Relaxed structures from a DFT study of N at the coincidence interface of Rh(111) with TiN(001)

They can include metastable forms and reference structures, such as a clean host or a free molecule. Learned potentials proposed many of the starting structures, and made any amorphous part.

A periodic cell (N45Rh96Ti44), relaxed in r2SCAN with the first 38 atoms held:
185
Lattice="-2.6874 9.3093 0 -10.7495 0 0 0.4083 1.3822 21.9983" pbc="T T T"
N -6.881 10.196 18.382
Ti -6.222 1.343 18.542
N -8.317 1.757 18.542
N -1.761 2.547 18.546
Ti -3.831 2.932 18.534
N -5.904 3.469 18.491
Ti -7.936 3.831 18.547
N -10.029 4.297 18.529
N -3.457 5.067 18.523
Ti -5.543 5.539 18.524
N -7.606 6.022 18.494
N -11.761 6.814 18.474
N -5.158 7.612 18.507
Ti -7.256 8.15 18.543
N -9.307 8.539 18.509
Ti -4.852 9.744 18.547
Ti -10.439 2.173 18.62
Ti -1.404 4.754 18.635
Ti -9.648 6.369 18.592
Ti -3.11 7.27 18.577
Ti -11.348 8.917 18.623
N -2.752 9.334 18.558
Rh -2.211 2.111 20.636
Rh -3.568 4.478 20.612
Rh -7.611 6.613 20.608
Rh -4.902 6.829 20.635
Rh -8.946 8.991 20.632
Rh -7.676 2.021 20.659
Rh -6.253 4.283 20.658
Rh -3.489 9.085 20.696
Rh -4.891 2.052 20.825
Rh -9.053 4.38 20.77
Rh -6.227 9.084 20.819
Rh -2.175 6.724 20.885
Rh -10.283 2.064 21.022
Rh -0.878 4.394 21.004
Rh -10.323 6.718 20.964
Rh -11.631 9.037 21.001
Rh -6.696 4.54 0.894
Rh -8.054 6.864 0.935
Rh -9.409 9.191 0.947
Rh -8.056 2.224 0.95
Rh -5.351 2.235 0.953
Rh -2.694 2.241 1.015
Rh -9.374 4.56 1.038
Rh -4.023 4.59 0.953
Rh -5.347 6.908 0.97
Rh -6.695 9.224 0.984
Rh -4.026 9.207 1.047
Rh -10.707 2.233 1.149
Rh -1.312 4.555 1.145
Rh -10.704 6.9 1.113
Rh -2.665 6.878 1.095
Rh -12.045 9.225 1.137
Rh -5.375 3.785 3.123
Rh -6.713 6.103 3.137
Rh -6.702 1.458 3.157
Rh -4.041 1.453 3.162
Rh -1.347 1.453 3.22
Rh -8.03 3.791 3.173
Rh -2.7 3.785 3.207
Rh -9.363 6.114 3.234
Rh -4.046 6.113 3.183
Rh -8.053 8.432 3.169
Rh -5.385 8.436 3.179
Rh -2.673 8.436 3.235
Rh -9.363 1.469 3.262
Rh -10.705 3.792 3.266
Rh -12.062 6.116 3.26
Rh -10.705 8.439 3.258
Rh -4.046 3.012 5.345
Rh -5.394 5.343 5.344
Rh -10.734 0.694 5.392
Rh -8.037 0.689 5.41
Rh -5.392 0.686 5.388
Rh -2.698 0.674 5.352
Rh -9.387 3.019 5.446
Rh -6.716 3.011 5.385
Rh -1.338 3.015 5.367
Rh -8.056 5.335 5.431
Rh -2.682 5.334 5.357
Rh -10.721 5.351 5.446
Rh -12.06 7.672 5.427
Rh -6.74 7.665 5.368
Rh -4.025 7.657 5.354
Rh -9.391 7.667 5.481
Rh -5.356 2.249 7.547
Rh -2.695 2.235 7.492
Rh -4.041 4.576 7.484
Rh -1.358 4.563 7.531
Rh -5.384 6.904 7.489
Rh -2.685 6.877 7.522
Rh -6.738 9.224 7.542
Rh -4.037 9.209 7.506
Rh -10.787 2.259 7.556
Rh -8.044 2.34 7.643
Rh -6.711 4.569 7.597
Rh -12.148 9.21 7.598
Rh -9.389 4.596 7.716
Rh -10.741 6.874 7.692
Rh -8.059 6.886 7.682
Rh -9.356 9.19 7.712
N -8.122 0.789 8.823
Rh -1.378 1.445 9.722
Rh -4.005 1.46 9.695
Rh -10.839 3.779 9.749
Rh -5.328 3.781 9.724
Rh -2.701 3.774 9.71
Rh -4.055 6.09 9.688
Rh -5.375 8.428 9.672
Rh -6.658 6.084 9.763
Rh -1.438 6.076 9.763
Rh -2.789 8.392 9.793
Rh -9.532 1.508 10.026
Rh -8.066 3.833 10.124
Rh -9.482 6.128 10.115
Rh -10.86 8.41 10.098
Rh -7.932 8.359 10.059
Rh -6.66 1.407 10.152
Ti -1.736 2.634 12.009
Ti -3.432 5.084 11.959
Ti -5.1 7.569 12.009
Ti -4.128 0.829 12.085
Ti -5.859 3.419 12.117
Ti -10.065 4.263 12.108
Ti -7.59 5.954 12.127
Ti -11.806 6.815 12.146
Ti -2.738 9.416 12.08
N -6.251 1.324 12.222
Ti -8.34 1.751 12.247
N -7.961 3.845 12.232
N -9.668 6.36 12.22
N -7.241 8.073 12.175
Ti -9.327 8.5 12.197
N -11.373 8.896 12.226
N -10.407 2.164 12.27
N -3.799 2.995 12.314
N -1.377 4.698 12.342
N -5.503 5.514 12.305
N -3.075 7.215 12.314
N -4.779 9.769 12.29
Ti -6.244 1.317 14.314
N -8.336 1.732 14.306
Ti -10.427 2.165 14.344
N -1.733 2.577 14.308
Ti -3.786 2.998 14.293
N -5.884 3.424 14.283
Ti -7.971 3.865 14.326
N -10.048 4.27 14.293
Ti -1.379 4.707 14.318
N -3.442 5.111 14.323
Ti -5.508 5.538 14.303
N -7.599 5.964 14.273
Ti -9.681 6.365 14.319
N -11.757 6.807 14.293
Ti -3.093 7.237 14.311
N -5.155 7.651 14.273
Ti -7.222 8.072 14.296
N -9.311 8.498 14.279
Ti -11.404 8.906 14.334
N -2.713 9.349 14.294
Ti -4.777 9.762 14.291
N -6.86 10.189 14.251
N -6.261 1.322 16.424
Ti -8.342 1.733 16.41
Ti -1.735 2.576 16.445
N -3.814 3.001 16.44
Ti -5.891 3.447 16.395
N -7.971 3.859 16.44
Ti -10.049 4.274 16.444
N -5.522 5.542 16.441
Ti -7.608 5.998 16.399
N -9.679 6.397 16.443
Ti -11.759 6.813 16.438
Ti -5.154 7.634 16.41
N -7.235 8.085 16.419
Ti -9.315 8.52 16.389
Ti -2.72 9.351 16.439
N -4.79 9.763 16.442
Ti -6.863 10.184 16.364
N -10.415 2.156 16.479
N -1.371 4.686 16.483
Ti -3.44 5.102 16.452
N -3.084 7.226 16.464
N -11.394 8.934 16.461

A periodic cell (N45Rh96Ti44), relaxed in r2SCAN with the first 38 atoms held:
185
Lattice="-2.6874 9.3093 0 -10.7495 0 0 0.4083 1.3822 21.9983" pbc="T T T"
N -6.881 10.196 18.382
Ti -6.222 1.343 18.542
N -8.317 1.757 18.542
N -1.761 2.547 18.546
Ti -3.831 2.932 18.534
N -5.904 3.469 18.491
Ti -7.936 3.831 18.547
N -10.029 4.297 18.529
N -3.457 5.067 18.523
Ti -5.543 5.539 18.524
N -7.606 6.022 18.494
N -11.761 6.814 18.474
N -5.158 7.612 18.507
Ti -7.256 8.15 18.543
N -9.307 8.539 18.509
Ti -4.852 9.744 18.547
Ti -10.439 2.173 18.62
Ti -1.404 4.754 18.635
Ti -9.648 6.369 18.592
Ti -3.11 7.27 18.577
Ti -11.348 8.917 18.623
N -2.752 9.334 18.558
Rh -2.211 2.111 20.636
Rh -3.568 4.478 20.612
Rh -7.611 6.613 20.608
Rh -4.902 6.829 20.635
Rh -8.946 8.991 20.632
Rh -7.676 2.021 20.659
Rh -6.253 4.283 20.658
Rh -3.489 9.085 20.696
Rh -4.891 2.052 20.825
Rh -9.053 4.38 20.77
Rh -6.227 9.084 20.819
Rh -2.175 6.724 20.885
Rh -10.283 2.064 21.022
Rh -0.878 4.394 21.004
Rh -10.323 6.718 20.964
Rh -11.631 9.037 21.001
Rh -8.041 2.215 0.95
Rh -6.681 4.533 0.893
Rh -8.041 6.857 0.931
Rh -9.397 9.185 0.95
Rh -5.337 2.229 0.952
Rh -2.68 2.232 1.019
Rh -9.36 4.554 1.033
Rh -4.011 4.584 0.955
Rh -5.333 6.903 0.966
Rh -6.682 9.219 0.981
Rh -4.011 9.202 1.048
Rh -10.691 2.225 1.148
Rh -1.299 4.545 1.145
Rh -10.694 6.896 1.109
Rh -2.654 6.872 1.092
Rh -12.033 9.217 1.132
Rh -5.351 3.771 3.125
Rh -6.689 6.092 3.13
Rh -6.68 1.447 3.166
Rh -4.021 1.445 3.162
Rh -1.324 1.444 3.223
Rh -8.008 3.769 3.167
Rh -2.683 3.771 3.208
Rh -9.35 6.107 3.215
Rh -4.023 6.1 3.183
Rh -8.033 8.427 3.164
Rh -5.364 8.429 3.175
Rh -2.649 8.429 3.232
Rh -9.337 1.452 3.263
Rh -10.688 3.777 3.261
Rh -12.046 6.104 3.253
Rh -10.683 8.437 3.261
Rh -5.366 5.328 5.348
Rh -3.997 7.648 5.348
Rh -10.706 0.671 5.389
Rh -5.364 0.661 5.393
Rh -2.67 0.665 5.351
Rh -9.344 2.996 5.437
Rh -6.698 2.984 5.399
Rh -4.026 2.992 5.353
Rh -1.305 2.996 5.37
Rh -10.697 5.347 5.432
Rh -8.022 5.321 5.357
Rh -2.654 5.321 5.353
Rh -12.042 7.667 5.421
Rh -6.705 7.652 5.359
Rh -8.008 0.672 5.465
Rh -9.374 7.653 5.458
Rh -2.657 2.217 7.492
Rh -1.325 4.549 7.527
Rh -4.002 4.559 7.483
Rh -5.324 6.903 7.49
Rh -2.652 6.863 7.515
Rh -6.692 9.213 7.541
Rh -3.997 9.193 7.505
Rh -10.721 2.213 7.551
Rh -5.351 2.21 7.568
Rh -9.428 4.523 7.614
Rh -6.658 4.51 7.563
Rh -8.032 6.949 7.611
Rh -12.067 9.21 7.603
Rh -7.994 2.184 7.715
Rh -10.747 6.922 7.69
Rh -9.359 9.202 7.79
N -8.075 5.356 8.787
Rh -3.95 1.443 9.701
Rh -1.303 1.418 9.734
Rh -5.241 3.742 9.749
Rh -2.651 3.757 9.703
Rh -3.997 6.074 9.678
Rh -5.331 8.409 9.684
Rh -9.443 1.433 9.788
Rh -10.825 3.717 9.782
Rh -12.13 6.058 9.767
Rh -2.693 8.404 9.756
Rh -6.567 6.071 9.895
Rh -10.806 8.458 10.038
Rh -6.645 1.428 10.096
Rh -7.935 8.423 10.05
Rh -8.041 3.748 10.163
Rh -9.438 6.113 10.151
Ti -1.74 2.624 11.986
Ti -3.44 5.079 11.968
Ti -4.14 0.84 12.093
Ti -5.873 3.42 12.095
Ti -10.096 4.259 12.115
Ti -11.809 6.853 12.116
Ti -5.106 7.59 12.054
Ti -2.75 9.443 12.063
N -6.274 1.33 12.205
Ti -8.382 1.736 12.156
N -7.981 3.838 12.249
Ti -7.596 5.978 12.21
N -9.69 6.377 12.234
N -7.254 8.085 12.19
Ti -9.336 8.525 12.177
N -11.388 8.918 12.191
N -10.433 2.181 12.337
N -3.809 2.997 12.321
N -1.389 4.7 12.347
N -5.504 5.522 12.307
N -3.087 7.229 12.309
N -4.791 9.776 12.295
Ti -6.269 1.331 14.304
N -8.347 1.735 14.29
Ti -10.435 2.171 14.345
N -1.744 2.582 14.325
Ti -3.797 2.998 14.292
N -5.895 3.427 14.281
Ti -7.983 3.847 14.322
N -10.061 4.279 14.305
Ti -1.391 4.715 14.316
N -3.449 5.117 14.323
Ti -5.512 5.535 14.31
N -7.609 5.969 14.285
Ti -9.703 6.379 14.318
N -11.767 6.819 14.287
Ti -3.091 7.242 14.307
N -5.162 7.658 14.278
Ti -7.237 8.093 14.301
N -9.324 8.511 14.274
Ti -11.411 8.925 14.328
N -2.721 9.354 14.296
Ti -4.779 9.769 14.296
N -6.871 10.197 14.252
N -6.268 1.325 16.421
Ti -8.347 1.733 16.417
N -3.818 3.004 16.441
Ti -5.896 3.448 16.398
N -7.976 3.859 16.439
N -5.525 5.543 16.442
Ti -7.614 6.003 16.392
N -9.685 6.401 16.444
Ti -11.76 6.82 16.438
Ti -5.159 7.636 16.408
N -7.241 8.09 16.423
Ti -9.322 8.527 16.388
Ti -2.723 9.355 16.441
N -4.795 9.766 16.445
Ti -6.869 10.187 16.364
N -10.419 2.159 16.489
Ti -1.741 2.581 16.454
Ti -10.056 4.274 16.45
N -1.376 4.689 16.485
Ti -3.444 5.105 16.453
N -3.087 7.23 16.464
N -11.398 8.938 16.459

A periodic cell (N45Rh95Ti44), relaxed in r2SCAN with the first 38 atoms held:
184
Lattice="-2.6874 9.3093 0 -10.7495 0 0 0.4083 1.3822 21.9983" pbc="T T T"
N -6.881 10.196 18.382
Ti -6.222 1.343 18.542
N -8.317 1.757 18.542
N -1.761 2.547 18.546
Ti -3.831 2.932 18.534
N -5.904 3.469 18.491
Ti -7.936 3.831 18.547
N -10.029 4.297 18.529
N -3.457 5.067 18.523
Ti -5.543 5.539 18.524
N -7.606 6.022 18.494
N -11.761 6.814 18.474
N -5.158 7.612 18.507
Ti -7.256 8.15 18.543
N -9.307 8.539 18.509
Ti -4.852 9.744 18.547
Ti -10.439 2.173 18.62
Ti -1.404 4.754 18.635
Ti -9.648 6.369 18.592
Ti -3.11 7.27 18.577
Ti -11.348 8.917 18.623
N -2.752 9.334 18.558
Rh -2.211 2.111 20.636
Rh -3.568 4.478 20.612
Rh -7.611 6.613 20.608
Rh -4.902 6.829 20.635
Rh -8.946 8.991 20.632
Rh -7.676 2.021 20.659
Rh -6.253 4.283 20.658
Rh -3.489 9.085 20.696
Rh -4.891 2.052 20.825
Rh -9.053 4.38 20.77
Rh -6.227 9.084 20.819
Rh -2.175 6.724 20.885
Rh -10.283 2.064 21.022
Rh -0.878 4.394 21.004
Rh -10.323 6.718 20.964
Rh -11.631 9.037 21.001
Rh -6.7 4.528 0.9
Rh -8.06 6.856 0.94
Rh -8.058 2.212 0.958
Rh -5.356 2.224 0.96
Rh -2.695 2.228 1.021
Rh -9.376 4.551 1.048
Rh -4.027 4.579 0.956
Rh -5.351 6.899 0.975
Rh -9.413 9.18 0.955
Rh -6.7 9.212 0.987
Rh -10.709 6.887 1.128
Rh -2.666 6.866 1.103
Rh -12.05 9.213 1.147
Rh -4.026 9.197 1.052
Rh -10.708 2.221 1.157
Rh -1.313 4.541 1.153
Rh -5.381 3.765 3.137
Rh -6.717 6.085 3.14
Rh -6.709 1.442 3.175
Rh -4.045 1.44 3.168
Rh -1.348 1.436 3.233
Rh -8.034 3.765 3.192
Rh -2.707 3.765 3.215
Rh -4.051 6.093 3.192
Rh -8.061 8.423 3.186
Rh -5.389 8.42 3.183
Rh -2.675 8.42 3.247
Rh -9.362 1.447 3.284
Rh -10.709 3.77 3.279
Rh -12.069 6.094 3.273
Rh -9.363 6.095 3.257
Rh -10.711 8.429 3.276
Rh -10.735 0.665 5.411
Rh -5.399 0.658 5.399
Rh -2.705 0.65 5.364
Rh -6.728 2.981 5.432
Rh -4.062 2.981 5.361
Rh -1.338 2.986 5.386
Rh -8.062 5.31 5.448
Rh -5.405 5.307 5.354
Rh -2.685 5.31 5.368
Rh -6.747 7.635 5.375
Rh -4.034 7.634 5.364
Rh -12.065 7.659 5.44
Rh -8.041 0.663 5.491
Rh -9.381 2.996 5.473
Rh -10.722 5.328 5.461
Rh -9.395 7.646 5.496
Rh -2.713 2.206 7.507
Rh -4.071 4.533 7.476
Rh -1.357 4.534 7.542
Rh -5.405 6.864 7.497
Rh -2.697 6.85 7.526
Rh -6.751 9.193 7.534
Rh -4.04 9.177 7.516
Rh -10.762 2.213 7.571
Rh -5.404 2.225 7.612
Rh -6.718 4.507 7.64
Rh -12.101 9.198 7.632
Rh -8.029 2.219 7.734
Rh -9.384 4.546 7.723
Rh -10.746 6.884 7.699
Rh -8.076 6.856 7.683
Rh -9.395 9.186 7.777
Rh -4.107 6.077 9.638
Rh -4.022 1.419 9.68
Rh -2.745 3.716 9.675
Rh -1.431 6.067 9.747
Rh -5.388 8.408 9.685
Rh -9.491 1.423 9.808
Rh -1.369 1.425 9.753
Rh -10.861 3.736 9.761
Rh -6.694 6.037 9.765
Rh -2.755 8.393 9.77
Rh -6.663 1.407 10.046
Rh -10.866 8.442 10.047
Rh -7.979 8.356 10.007
Rh -8.079 3.733 10.068
Rh -9.482 6.088 10.092
N -4.416 4.349 10.476
Ti -5.733 3.507 11.753
Ti -1.724 2.626 12.006
Ti -5.111 7.597 11.988
Ti -4.125 0.846 12.099
N -6.252 1.375 12.144
Ti -8.332 1.786 12.107
Ti -10.082 4.272 12.102
Ti -3.42 5.094 12.053
Ti -7.6 5.965 12.128
Ti -11.792 6.841 12.091
Ti -2.732 9.449 12.085
N -7.918 3.856 12.169
N -9.672 6.378 12.2
N -7.243 8.085 12.168
Ti -9.328 8.521 12.156
N -11.368 8.921 12.172
N -10.406 2.19 12.308
N -1.369 4.702 12.326
N -5.548 5.569 12.343
N -3.08 7.233 12.296
N -4.775 9.778 12.282
N -3.779 2.926 12.375
Ti -6.258 1.364 14.262
N -8.326 1.745 14.263
Ti -10.406 2.175 14.326
N -1.727 2.583 14.321
Ti -3.808 2.999 14.293
N -5.886 3.435 14.278
Ti -7.943 3.852 14.285
N -10.04 4.282 14.281
Ti -1.373 4.708 14.318
N -3.442 5.119 14.316
Ti -5.521 5.527 14.295
N -7.607 5.973 14.271
Ti -9.687 6.376 14.303
N -11.757 6.822 14.273
Ti -3.089 7.251 14.294
N -5.156 7.662 14.28
Ti -7.231 8.082 14.285
N -9.312 8.517 14.252
Ti -11.391 8.93 14.305
N -2.706 9.36 14.283
Ti -4.77 9.776 14.295
N -6.866 10.189 14.255
N -6.264 1.33 16.405
Ti -8.335 1.739 16.405
Ti -1.733 2.581 16.447
N -3.815 3.004 16.445
Ti -5.897 3.446 16.407
N -7.967 3.861 16.424
Ti -10.044 4.276 16.433
Ti -3.436 5.11 16.447
N -5.524 5.545 16.44
Ti -7.612 6.001 16.391
N -9.68 6.403 16.432
Ti -11.754 6.819 16.43
Ti -5.157 7.642 16.408
N -7.237 8.09 16.415
Ti -9.318 8.53 16.37
N -11.391 8.941 16.445
Ti -2.714 9.355 16.429
N -4.789 9.766 16.44
Ti -6.868 10.187 16.359
N -10.409 2.161 16.478
N -1.369 4.692 16.478
N -3.082 7.232 16.456

A slab (N45Rh96Ti44), relaxed in r2SCAN with the first 38 atoms held:
185
Lattice="-2.6874 9.3093 0 -10.7495 0 0 0 0 32.61" pbc="T T F"
N -4.193 0.887 12.735
N -5.904 3.469 12.844
N -7.606 6.022 12.847
N -11.761 6.814 12.827
N -0.064 0.025 12.911
Ti -2.164 0.435 12.9
Ti -6.222 1.343 12.895
N -8.317 1.757 12.895
N -1.761 2.547 12.899
Ti -3.831 2.932 12.887
Ti -7.936 3.831 12.899
N -10.029 4.297 12.882
N -3.457 5.067 12.876
Ti -5.543 5.539 12.877
Ti -9.648 6.369 12.945
Ti -3.11 7.27 12.93
N -5.158 7.612 12.86
Ti -7.256 8.15 12.896
N -9.307 8.539 12.862
Ti -10.439 2.173 12.973
Ti -1.404 4.754 12.988
Ti -11.348 8.917 12.976
Rh -7.676 2.021 15.012
Rh -2.211 2.111 14.989
Rh -6.253 4.283 15.011
Rh -3.568 4.478 14.965
Rh -7.611 6.613 14.961
Rh -4.902 6.829 14.988
Rh -8.946 8.991 14.985
Rh -3.489 9.085 15.049
Rh -9.053 4.38 15.123
Rh -4.891 2.052 15.178
Rh -2.175 6.724 15.238
Rh -6.227 9.084 15.172
Rh -10.323 6.718 15.317
Rh -10.283 2.064 15.375
Rh -11.627 4.394 15.357
Rh -11.631 9.037 15.354
N -2.106 0.466 6.51
N -6.268 1.318 6.505
N -10.417 2.161 6.524
N -3.818 3.008 6.507
N -7.977 3.856 6.516
N -1.376 4.698 6.519
N -5.529 5.545 6.509
N -9.686 6.393 6.515
N -3.086 7.236 6.518
N -7.241 8.084 6.501
N -11.396 8.932 6.517
Ti -0.032 0.046 6.689
Ti -4.186 0.891 6.657
Ti -8.344 1.738 6.686
Ti -1.737 2.585 6.685
Ti -5.9 3.433 6.671
Ti -10.052 4.276 6.686
Ti -3.449 5.12 6.682
Ti -7.612 5.971 6.677
Ti -11.761 6.815 6.679
Ti -5.159 7.658 6.674
Ti -9.324 8.508 6.676
N -4.187 0.891 8.623
N -5.896 3.43 8.644
N -5.164 7.662 8.65
N -0.032 0.045 8.669
Ti -2.11 0.463 8.67
Ti -6.264 1.319 8.665
N -8.343 1.737 8.664
Ti -10.416 2.161 8.694
N -1.741 2.583 8.665
Ti -3.819 3.006 8.666
Ti -7.976 3.856 8.678
N -10.052 4.276 8.664
Ti -1.374 4.699 8.682
N -3.451 5.123 8.663
Ti -5.53 5.547 8.669
N -7.609 5.969 8.653
Ti -9.688 6.393 8.678
N -11.76 6.815 8.655
Ti -3.084 7.235 8.68
Ti -7.241 8.087 8.661
N -9.321 8.508 8.651
Ti -11.398 8.932 8.684
Ti -4.185 0.886 10.699
Ti -5.901 3.45 10.719
Ti -7.619 5.996 10.734
Ti -5.155 7.638 10.73
Ti -9.326 8.521 10.732
Ti -0.033 0.042 10.762
N -2.106 0.458 10.8
N -6.27 1.323 10.792
Ti -8.345 1.738 10.752
N -10.417 2.158 10.837
Ti -1.737 2.578 10.754
N -3.818 3.003 10.791
N -7.976 3.858 10.808
Ti -10.054 4.28 10.769
N -1.373 4.693 10.83
Ti -3.437 5.101 10.754
N -5.529 5.545 10.795
N -9.684 6.399 10.814
Ti -11.759 6.814 10.769
N -3.085 7.234 10.817
N -7.243 8.088 10.789
N -11.397 8.936 10.827
Rh -6.305 1.256 17.311
Rh -3.591 1.291 17.344
Rh -7.638 3.591 17.309
Rh -4.934 3.61 17.327
Rh -6.275 5.91 17.267
Rh -3.607 5.964 17.313
Rh -7.635 8.235 17.298
Rh -4.93 8.282 17.338
Rh -0.926 1.277 17.405
Rh -2.277 3.618 17.381
Rh -8.956 5.929 17.385
Rh -8.947 1.286 17.491
Rh -10.295 3.606 17.502
Rh -11.651 5.931 17.501
Rh -13.005 8.256 17.453
Rh -10.291 8.271 17.461
Rh -4.933 0.494 19.526
Rh -6.277 2.828 19.527
Rh -3.602 2.827 19.54
Rh -7.609 5.154 19.527
Rh -4.936 5.159 19.504
Rh -6.278 7.474 19.506
Rh -10.32 0.501 19.601
Rh -7.603 0.5 19.603
Rh -2.264 0.503 19.552
Rh -8.95 2.829 19.615
Rh -0.923 2.828 19.593
Rh -10.295 5.156 19.617
Rh -2.273 5.158 19.585
Rh -11.651 7.485 19.617
Rh -8.945 7.478 19.57
Rh -3.614 7.489 19.565
Rh -4.943 6.699 21.747
Rh -4.941 2.046 21.755
Rh -10.302 2.06 21.784
Rh -7.607 2.053 21.778
Rh -2.264 2.052 21.759
Rh -11.654 4.381 21.787
Rh -8.947 4.388 21.777
Rh -6.273 4.374 21.766
Rh -3.605 4.382 21.757
Rh -10.304 6.71 21.793
Rh -7.611 6.702 21.763
Rh -2.248 6.7 21.777
Rh -11.65 9.039 21.794
Rh -8.956 9.03 21.778
Rh -6.282 9.028 21.754
Rh -3.597 9.023 21.77
Rh -3.583 1.269 23.948
Rh -0.907 1.275 23.909
Rh -7.614 3.605 23.95
Rh -4.933 3.596 23.938
Rh -6.274 5.934 23.944
Rh -3.593 5.924 23.935
Rh -8.974 1.282 23.97
Rh -6.273 1.271 23.96
Rh -10.306 3.596 23.962
Rh -2.248 3.587 23.951
Rh -11.652 5.926 23.962
Rh -8.959 5.934 23.956
Rh -13.006 8.264 23.962
Rh -10.31 8.262 23.963
Rh -7.612 8.256 23.951
Rh -4.933 8.261 23.952
Rh -7.611 0.493 26.122
Rh -4.936 0.495 26.117
Rh -6.276 2.824 26.108
Rh -3.647 2.849 26.09
Rh -8.903 2.861 26.102
Rh -4.943 5.149 26.099
Rh -10.293 5.162 26.114
Rh -7.617 5.161 26.107
Rh -2.251 5.151 26.109
Rh -3.594 7.414 26.09
Rh -11.643 7.474 26.118
Rh -8.958 7.48 26.11
Rh -6.281 7.467 26.115
Rh -10.251 0.466 26.187
Rh -2.299 0.466 26.177
Rh -0.899 2.889 26.176
N -0.901 1.274 27.152

A slab (N45Rh96Ti44), relaxed in r2SCAN with the first 38 atoms held:
185
Lattice="-2.6874 9.3093 0 -10.7495 0 0 0 0 32.61" pbc="T T F"
N -4.193 0.887 12.735
N -5.904 3.469 12.844
N -7.606 6.022 12.847
N -11.761 6.814 12.827
N -0.064 0.025 12.911
Ti -2.164 0.435 12.9
Ti -6.222 1.343 12.895
N -8.317 1.757 12.895
N -1.761 2.547 12.899
Ti -3.831 2.932 12.887
Ti -7.936 3.831 12.899
N -10.029 4.297 12.882
N -3.457 5.067 12.876
Ti -5.543 5.539 12.877
Ti -9.648 6.369 12.945
Ti -3.11 7.27 12.93
N -5.158 7.612 12.86
Ti -7.256 8.15 12.896
N -9.307 8.539 12.862
Ti -10.439 2.173 12.973
Ti -1.404 4.754 12.988
Ti -11.348 8.917 12.976
Rh -7.676 2.021 15.012
Rh -2.211 2.111 14.989
Rh -6.253 4.283 15.011
Rh -3.568 4.478 14.965
Rh -7.611 6.613 14.961
Rh -4.902 6.829 14.988
Rh -8.946 8.991 14.985
Rh -3.489 9.085 15.049
Rh -9.053 4.38 15.123
Rh -4.891 2.052 15.178
Rh -2.175 6.724 15.238
Rh -6.227 9.084 15.172
Rh -10.323 6.718 15.317
Rh -10.283 2.064 15.375
Rh -11.627 4.394 15.357
Rh -11.631 9.037 15.354
N -2.106 0.466 6.51
N -6.268 1.318 6.505
N -10.417 2.161 6.524
N -3.818 3.008 6.507
N -7.977 3.856 6.516
N -1.376 4.699 6.519
N -5.529 5.545 6.509
N -9.686 6.393 6.515
N -3.086 7.236 6.518
N -7.241 8.084 6.501
N -11.396 8.932 6.517
Ti -0.032 0.046 6.689
Ti -4.186 0.891 6.657
Ti -8.344 1.738 6.686
Ti -1.737 2.585 6.685
Ti -5.9 3.433 6.671
Ti -10.052 4.276 6.686
Ti -3.449 5.12 6.681
Ti -7.612 5.971 6.677
Ti -11.761 6.815 6.679
Ti -5.159 7.658 6.674
Ti -9.324 8.508 6.676
N -4.187 0.891 8.623
N -5.897 3.43 8.644
N -5.164 7.662 8.65
N -0.032 0.045 8.669
Ti -2.11 0.463 8.67
Ti -6.264 1.319 8.665
N -8.343 1.737 8.664
Ti -10.416 2.161 8.695
N -1.741 2.583 8.665
Ti -3.819 3.006 8.666
Ti -7.976 3.855 8.678
N -10.052 4.276 8.664
Ti -1.374 4.699 8.682
N -3.451 5.123 8.662
Ti -5.529 5.547 8.669
N -7.609 5.969 8.653
Ti -9.688 6.393 8.678
N -11.76 6.815 8.655
Ti -3.084 7.235 8.68
Ti -7.241 8.087 8.661
N -9.321 8.508 8.651
Ti -11.398 8.932 8.684
Ti -4.186 0.886 10.699
Ti -5.901 3.45 10.72
Ti -7.619 5.996 10.734
Ti -5.155 7.638 10.73
Ti -9.326 8.521 10.732
Ti -0.033 0.042 10.761
N -2.106 0.458 10.8
N -6.27 1.323 10.791
Ti -8.345 1.738 10.752
N -10.417 2.158 10.837
Ti -1.737 2.578 10.754
N -3.818 3.003 10.791
N -7.976 3.859 10.808
Ti -10.055 4.28 10.769
N -1.373 4.693 10.83
Ti -3.437 5.101 10.754
N -5.529 5.545 10.795
N -9.684 6.399 10.814
Ti -11.759 6.814 10.769
N -3.085 7.234 10.817
N -7.243 8.088 10.789
N -11.397 8.937 10.827
Rh -6.307 1.256 17.309
Rh -3.592 1.289 17.348
Rh -7.641 3.595 17.307
Rh -4.934 3.611 17.32
Rh -6.277 5.915 17.26
Rh -3.607 5.966 17.316
Rh -7.636 8.237 17.3
Rh -4.932 8.282 17.337
Rh -0.927 1.276 17.409
Rh -2.279 3.617 17.377
Rh -8.959 5.93 17.388
Rh -8.949 1.288 17.491
Rh -10.297 3.607 17.502
Rh -11.651 5.931 17.502
Rh -13.005 8.26 17.457
Rh -10.294 8.272 17.464
Rh -4.941 0.496 19.53
Rh -6.28 2.831 19.521
Rh -3.609 2.833 19.535
Rh -7.608 5.153 19.526
Rh -4.942 5.157 19.5
Rh -6.284 7.471 19.508
Rh -10.317 0.502 19.605
Rh -7.605 0.504 19.601
Rh -2.267 0.505 19.55
Rh -8.947 2.837 19.616
Rh -0.927 2.836 19.594
Rh -10.298 5.159 19.622
Rh -2.277 5.159 19.582
Rh -11.652 7.483 19.621
Rh -8.949 7.477 19.574
Rh -3.614 7.482 19.563
Rh -4.946 6.705 21.748
Rh -6.279 9.033 21.738
Rh -10.314 2.046 21.775
Rh -4.941 2.046 21.756
Rh -7.617 2.052 21.783
Rh -2.262 2.051 21.761
Rh -11.655 4.379 21.788
Rh -8.96 4.378 21.789
Rh -6.279 4.374 21.758
Rh -3.607 4.38 21.755
Rh -10.305 6.71 21.797
Rh -7.614 6.706 21.767
Rh -2.258 6.712 21.784
Rh -11.659 9.038 21.798
Rh -8.957 9.03 21.78
Rh -3.611 9.035 21.758
Rh -3.598 1.264 23.934
Rh -0.914 1.274 23.937
Rh -4.937 3.599 23.936
Rh -2.256 3.603 23.938
Rh -6.283 5.93 23.943
Rh -3.599 5.932 23.938
Rh -4.945 8.253 23.935
Rh -8.971 1.279 23.961
Rh -6.275 1.266 23.954
Rh -10.314 3.618 23.969
Rh -7.622 3.604 23.957
Rh -11.656 5.935 23.955
Rh -8.968 5.935 23.958
Rh -7.631 8.246 23.966
Rh -12.995 8.255 23.966
Rh -10.309 8.256 23.963
Rh -10.32 0.5 26.101
Rh -4.934 0.49 26.104
Rh -2.257 0.497 26.09
Rh -7.622 0.57 26.108
Rh -8.973 2.842 26.111
Rh -6.27 2.82 26.107
Rh -3.595 2.811 26.092
Rh -0.919 2.832 26.096
Rh -7.563 5.119 26.105
Rh -2.316 5.121 26.093
Rh -4.936 5.152 26.099
Rh -6.281 7.467 26.104
Rh -3.592 7.484 26.098
Rh -10.323 5.095 26.238
Rh -11.714 7.519 26.242
Rh -8.911 7.508 26.246
N -10.312 6.709 27.212
